Relaxed point defects in MgPb2Se3 (P21/m)

Each is one defect in a periodic cell, named by the atoms that it adds and removes. Nearby atoms may have rearranged, and its site needn't be the most stable one. Unless it was free, the lattice is the bulk crystal's, which may come from another functional.

Pb in place of one Se atom (Mg8Pb17Se23, charge -1, atomic moments summing to 0.5 μB), loosely relaxed in r2SCAN+rVV10:
48
Lattice="7.3265 -8.3367 -0.0271 -7.3265 -8.3367 0.0271 -7.2339 0 -10.2166" pbc="T T T"
Se -5.657 -11.515 -10.163
Se -5.636 -3.064 -10.168
Se -13.051 -7.278 -10.12
Se -5.668 -7.29 -10.105
Mg -6.65 -4.976 -8.655
Mg -6.66 -13.585 -8.573
Pb -10.278 -11.47 -8.556
Pb -2.94 -11.457 -8.585
Mg -6.624 -9.613 -8.615
Pb -10.302 -7.274 -8.585
Pb -2.992 -7.302 -8.582
Mg -6.65 -0.996 -8.576
Pb -7.651 -7.332 -7.117
Se -7.732 -11.565 -6.989
Se -0.409 -11.375 -7.049
Se -0.433 -7.304 -7.006
Se -4.406 -1.027 -6.951
Se -4.415 -13.547 -6.948
Se -4.346 -9.401 -6.925
Se -4.427 -5.217 -6.933
Pb -1.644 -13.632 -5.233
Pb -8.95 -9.314 -5.168
Pb -5.44 -11.471 -5.061
Pb -1.777 -9.401 -5.122
Pb 1.868 -7.278 -5.114
Pb -1.786 -5.235 -5.128
Pb -5.451 -3.094 -5.071
Pb -5.56 -7.291 -4.958
Se -2.857 -15.638 -3.272
Se -2.888 -11.461 -3.253
Se -2.909 -3.119 -3.306
Se 0.472 -13.52 -3.173
Se 0.52 -9.396 -3.194
Se -2.699 -7.3 -3.197
Se 0.513 -5.185 -3.216
Se -6.856 -9.41 -3.14
Pb 3.076 -5.22 -1.65
Mg -0.6 -3.116 -1.666
Mg -0.614 -15.621 -1.636
Mg -0.61 -11.465 -1.647
Pb -4.207 -9.361 -1.638
Pb 3.056 -9.351 -1.646
Mg -0.533 -7.296 -1.619
Pb -4.23 -5.22 -1.643
Se -1.616 -13.543 -0.06
Se -1.595 -9.44 -0.088
Se 5.719 -9.379 -0.094
Se -1.583 -5.159 -0.131
